Relaxed structures: Fddd RuAl2(001) on Immm LiC(112)

4 cells of RuAl2(001) on 3 of LiC(112), with [3-10] along [1-31]; the film is strained by −2.4% and −3.4% in the plane and +1.5% along its normal. The learned potential PET-MAD placed the film on the substrate, for up to three pairs of terminations. DFT then relaxed up to 6 Å on each side of the interface, with the rest of the substrate held and the rest of the film rigid, and the same atoms of each slab alone.

The interface (88 Al, 60 C, 60 Li and 44 Ru atoms), relaxed in r2SCAN+rVV10:
252
Lattice="5.2989 5.8591 0 -6.737 5.8591 0 0 0 56" pbc="T T F"
C -0.028 3.183 6.725
C -2.753 9.042 6.725
C 1.259 9.042 6.725
Li -1.919 2.285 6.869
Li -4.644 8.144 6.869
Li -0.632 8.144 6.869
Li -5.319 4.927 6.994
Li -1.307 4.927 6.994
Li 2.705 4.927 6.994
C -3.246 4.074 7.092
C 0.766 4.074 7.092
C -1.959 9.934 7.092
C -5.129 6.513 8.479
C -1.117 6.513 8.479
C 2.895 6.513 8.479
Li -3.057 5.475 8.754
Li 0.955 5.475 8.754
Li -1.77 11.334 8.754
Li 0.225 2.548 8.853
Li -2.5 8.407 8.853
Li 1.512 8.407 8.853
C -1.708 1.489 9.091
C -4.433 7.348 9.091
C -0.421 7.348 9.091
C -3.561 3.975 10.531
C 0.451 3.975 10.531
C -2.274 9.834 10.531
Li -1.464 2.922 10.737
Li 2.548 2.922 10.737
Li -0.177 8.782 10.737
Li -4.896 5.875 10.807
Li -0.884 5.875 10.807
Li 3.128 5.875 10.807
C -2.801 4.838 11.015
C 1.211 4.838 11.015
C -1.514 10.697 11.015
C -4.674 7.295 12.47
C -0.662 7.295 12.47
C 3.35 7.295 12.47
Li 0.149 0.394 12.682
Li -2.576 6.254 12.682
Li 1.436 6.254 12.682
Li -3.297 3.341 12.766
Li 0.715 3.341 12.766
Li -2.01 9.2 12.766
C -1.199 2.299 12.978
C -3.924 8.158 12.978
C 0.088 8.158 12.978
C -3.075 4.754 14.424
C 0.936 4.754 14.424
C -1.789 10.613 14.424
Li -0.978 3.713 14.635
Li 3.034 3.713 14.635
Li 0.309 9.572 14.635
Li -4.423 6.659 14.72
Li -0.411 6.659 14.72
Li 3.601 6.659 14.72
C -6.337 5.618 14.932
C -2.325 5.618 14.932
C 1.687 5.618 14.932
C -1.477 2.213 16.377
C -4.202 8.072 16.377
C -0.19 8.072 16.377
Li 0.621 1.172 16.589
Li -2.104 7.031 16.589
Li 1.908 7.031 16.589
Li -2.824 4.118 16.674
Li 1.188 4.118 16.674
Li -1.537 9.977 16.674
C -0.726 3.077 16.886
C -3.451 8.936 16.886
C 0.561 8.936 16.886
C -2.603 5.532 18.331
C 1.409 5.532 18.331
C -1.316 11.391 18.331
Li -4.517 4.49 18.543
Li -0.505 4.49 18.543
Li 3.507 4.49 18.543
Li -1.225 1.577 18.628
Li -3.95 7.436 18.628
Li 0.062 7.436 18.628
C -5.864 6.395 18.839
C -1.852 6.395 18.839
C 2.16 6.395 18.839
C -1.012 2.978 20.293
C -3.725 8.834 20.27
C 0.298 8.862 20.3
Li 1.104 1.944 20.495
Li -1.595 7.798 20.502
Li 2.375 7.812 20.494
Li -2.329 4.917 20.602
Li 1.637 4.901 20.577
Li -1.054 10.768 20.572
C -2.953 9.717 20.7
C -0.246 3.838 20.778
C -4.251 3.882 20.778
Li 3.887 5.277 22.322
C -6.154 6.332 22.268
C -2.067 6.33 22.303
C 1.858 6.316 22.265
Li -4.052 5.311 22.437
Li -0.049 5.158 22.499
Li -3.379 8.313 22.484
Li -0.724 2.366 22.561
Li 0.601 8.352 22.582
C -5.347 7.159 22.752
C 2.597 7.19 22.771
C -1.326 7.177 22.854
C -3.104 9.871 24.016
C -0.412 3.785 24.243
C -4.379 4.04 24.226
Li -6.207 5.411 24.31
Li -2.595 2.722 24.411
Li 1.749 2.691 24.369
Li -1.87 5.469 24.416
Li -1.072 8.623 24.433
Li 2.101 5.689 24.486
C -3.759 4.593 25.202
C -2.671 9.821 25.212
C -0.122 3.073 25.262
Al -0.31 4.709 26.745
Al 0.637 9.003 26.737
Al 3.99 6.137 26.925
Al -1.057 7.135 26.949
Al -3.676 7.561 26.947
Ru 0.523 2.254 26.968
Al 2.276 4.24 27.029
Ru -2.917 5.136 26.951
Al -5.44 5.679 27.047
Ru -1.904 9.569 27.02
Al -2.082 2.731 27.105
Ru 1.506 6.641 27.079
Al -3.802 4.174 29.147
Al -0.42 1.281 29.22
Ru -1.19 3.721 29.228
Al 0.537 5.657 29.167
Al -1.999 6.136 29.246
Ru -4.57 6.638 29.242
Ru -0.247 8.105 29.245
Al -2.813 8.6 29.234
Al 1.375 3.196 29.259
Ru 3.154 5.161 29.267
Al 2.316 7.559 29.285
Al -1.035 10.522 29.29
Al -2.492 3.94 31.436
Al 1.839 5.404 31.448
Al 0.886 1.006 31.464
Ru -1.681 1.52 31.469
Ru 2.65 2.978 31.473
Al 0.071 3.493 31.475
Ru -5.043 4.447 31.466
Al 4.406 4.958 31.491
Ru -0.717 5.906 31.462
Al -3.29 6.421 31.477
Al 1.033 7.89 31.482
Al -1.518 8.328 31.463
Ru 0 0.048 33.693
Al 1.761 2.022 33.693
Al -0.794 2.47 33.69
Ru -3.369 2.978 33.693
Al 3.539 3.934 33.69
Ru 0.965 4.442 33.693
Al -1.607 4.951 33.693
Al -4.163 5.399 33.69
Al 2.726 6.416 33.693
Al 0.171 6.864 33.69
Ru -2.404 7.372 33.693
Al -0.642 9.345 33.693
Ru 0.482 2.246 35.919
Al -2.09 2.755 35.918
Al 2.244 4.22 35.918
Al -0.313 4.667 35.921
Ru -2.887 5.175 35.919
Al -5.458 5.685 35.918
Al 4.021 6.132 35.921
Ru 1.447 6.64 35.919
Al -1.124 7.149 35.918
Al -3.681 7.597 35.921
Al 0.653 9.062 35.921
Ru -1.921 9.569 35.919
Al -0.406 1.289 38.145
Al 1.373 3.202 38.142
Ru -1.202 3.71 38.145
Al -3.774 4.219 38.145
Ru 3.131 5.175 38.145
Al 0.559 5.684 38.145
Al -1.996 6.132 38.142
Ru -4.571 6.639 38.145
Al 2.338 7.596 38.142
Ru -0.237 8.104 38.145
Al -2.809 8.613 38.145
Al -1.031 10.526 38.142
Al 0.889 1.005 40.373
Ru -1.685 1.513 40.371
Ru 2.649 2.978 40.371
Al 0.077 3.487 40.37
Al -2.479 3.935 40.373
Ru -5.053 4.443 40.371
Al 4.411 4.952 40.37
Al 1.854 5.4 40.373
Ru -0.72 5.908 40.371
Al -3.291 6.417 40.37
Al 1.042 7.882 40.37
Al -1.514 8.329 40.373
Ru 0 0.048 42.597
Al 1.761 2.022 42.597
Al -0.794 2.47 42.594
Ru -3.369 2.978 42.597
Al 3.539 3.934 42.594
Ru 0.965 4.442 42.597
Al -1.607 4.951 42.597
Al -4.163 5.399 42.594
Al 2.726 6.416 42.597
Al 0.171 6.864 42.594
Ru -2.404 7.372 42.597
Al -0.642 9.345 42.597
Ru 0.482 2.248 44.784
Al -2.091 2.754 44.819
Al 2.242 4.219 44.819
Al -0.31 4.672 44.823
Ru -2.886 5.177 44.784
Al -5.46 5.684 44.819
Al 4.024 6.137 44.823
Ru 1.447 6.642 44.784
Al -1.126 7.149 44.819
Al -3.679 7.602 44.823
Al 0.655 9.067 44.823
Ru -1.921 9.571 44.784
Ru -1.201 3.713 46.974
Ru 3.132 5.178 46.974
Ru -4.57 6.643 46.974
Ru -0.236 8.107 46.974
Al -0.393 1.292 47.053
Al 1.359 3.206 47.052
Al -3.761 4.221 47.053
Al 0.572 5.686 47.053
Al -2.01 6.135 47.052
Al 2.324 7.6 47.052
Al -2.796 8.616 47.053
Al -1.044 10.529 47.052
Ru -1.681 1.518 49.145
Ru 2.653 2.983 49.145
Ru -5.049 4.448 49.145
Ru -0.716 5.912 49.145
Al 0.911 1.022 49.377
Al 0.056 3.479 49.377
Al -2.457 3.952 49.377
Al 4.39 4.944 49.377
Al 1.877 5.417 49.377
Al -3.313 6.408 49.377
Al 1.021 7.873 49.377
Al -1.492 8.346 49.377

The strained slab of Fddd RuAl2(001) alone (88 Al and 44 Ru atoms), relaxed in r2SCAN+rVV10:
132
Lattice="5.2989 5.8591 0 -6.737 5.8591 0 0 0 35.84" pbc="T T F"
Al -2.041 2.766 6.693
Al 2.293 4.231 6.693
Al -0.31 4.681 6.693
Al -5.409 5.696 6.693
Al 4.024 6.146 6.693
Al -1.076 7.161 6.693
Al -3.679 7.611 6.693
Al 0.655 9.076 6.693
Ru 0.509 2.259 6.854
Ru -2.86 5.189 6.854
Ru 1.474 6.653 6.854
Ru -1.895 9.583 6.854
Al -0.389 1.296 8.994
Al 1.406 3.223 8.993
Ru -1.176 3.724 9.026
Al -3.758 4.226 8.994
Ru 3.158 5.189 9.026
Al 0.576 5.69 8.994
Al -1.962 6.152 8.993
Ru -4.544 6.654 9.026
Al 2.371 7.617 8.993
Ru -0.211 8.118 9.026
Al -2.792 8.62 8.994
Al -0.997 10.546 8.993
Al 0.913 1.017 11.239
Ru -1.659 1.527 11.247
Ru 2.675 2.992 11.247
Al 0.104 3.502 11.237
Al -2.455 3.947 11.239
Ru -5.027 4.457 11.247
Al 4.437 4.967 11.237
Al 1.879 5.412 11.239
Ru -0.694 5.921 11.247
Al -3.265 6.431 11.237
Al 1.069 7.896 11.237
Al -1.49 8.341 11.239
Ru 0.025 0.062 13.467
Al 1.787 2.036 13.468
Al -0.769 2.484 13.465
Ru -3.344 2.992 13.467
Al 3.565 3.948 13.465
Ru 0.99 4.456 13.467
Al -1.582 4.965 13.468
Al -4.137 5.413 13.465
Al 2.752 6.43 13.468
Al 0.196 6.878 13.465
Ru -2.378 7.386 13.467
Al -0.617 9.36 13.468
Ru 0.507 2.26 15.694
Al -2.064 2.769 15.693
Al 2.269 4.234 15.693
Al -0.287 4.681 15.696
Ru -2.861 5.189 15.694
Al -5.433 5.699 15.693
Al 4.047 6.146 15.696
Ru 1.472 6.654 15.694
Al -1.099 7.163 15.693
Al -3.656 7.611 15.696
Al 0.678 9.075 15.696
Ru -1.896 9.584 15.694
Al -0.38 1.303 17.92
Al 1.398 3.216 17.917
Ru -1.177 3.724 17.919
Al -3.749 4.233 17.92
Ru 3.157 5.189 17.919
Al 0.585 5.698 17.92
Al -1.971 6.146 17.917
Ru -4.545 6.654 17.919
Al 2.363 7.61 17.917
Ru -0.212 8.118 17.919
Al -2.784 8.627 17.92
Al -1.005 10.54 17.917
Al 0.914 1.019 20.148
Ru -1.659 1.527 20.146
Ru 2.674 2.992 20.146
Al 0.103 3.501 20.145
Al -2.454 3.949 20.148
Ru -5.028 4.457 20.146
Al 4.436 4.966 20.145
Al 1.88 5.414 20.148
Ru -0.694 5.922 20.146
Al -3.266 6.431 20.145
Al 1.068 7.896 20.145
Al -1.489 8.343 20.148
Ru 0.025 0.062 22.371
Al 1.787 2.036 22.372
Al -0.769 2.484 22.369
Ru -3.344 2.992 22.371
Al 3.565 3.948 22.369
Ru 0.99 4.456 22.371
Al -1.582 4.965 22.372
Al -4.137 5.413 22.369
Al 2.752 6.43 22.372
Al 0.196 6.878 22.369
Ru -2.378 7.386 22.371
Al -0.617 9.36 22.372
Ru 0.507 2.262 24.558
Al -2.066 2.768 24.594
Al 2.268 4.233 24.594
Al -0.285 4.686 24.597
Ru -2.861 5.191 24.558
Al -5.435 5.698 24.594
Al 4.049 6.151 24.597
Ru 1.473 6.656 24.558
Al -1.101 7.162 24.594
Al -3.653 7.616 24.597
Al 0.68 9.081 24.597
Ru -1.896 9.585 24.558
Ru -1.176 3.727 26.749
Ru 3.158 5.192 26.749
Ru -4.544 6.657 26.749
Ru -0.211 8.121 26.749
Al -0.368 1.306 26.828
Al 1.384 3.22 26.827
Al -3.736 4.235 26.828
Al 0.598 5.7 26.828
Al -1.984 6.149 26.827
Al 2.35 7.614 26.827
Al -2.771 8.63 26.828
Al -1.019 10.543 26.827
Ru -1.655 1.532 28.92
Ru 2.678 2.997 28.92
Ru -5.024 4.462 28.92
Ru -0.69 5.926 28.92
Al 0.937 1.036 29.152
Al 0.081 3.493 29.152
Al -2.432 3.966 29.152
Al 4.415 4.958 29.152
Al 1.902 5.431 29.152
Al -3.287 6.422 29.152
Al 1.047 7.887 29.152
Al -1.466 8.36 29.152
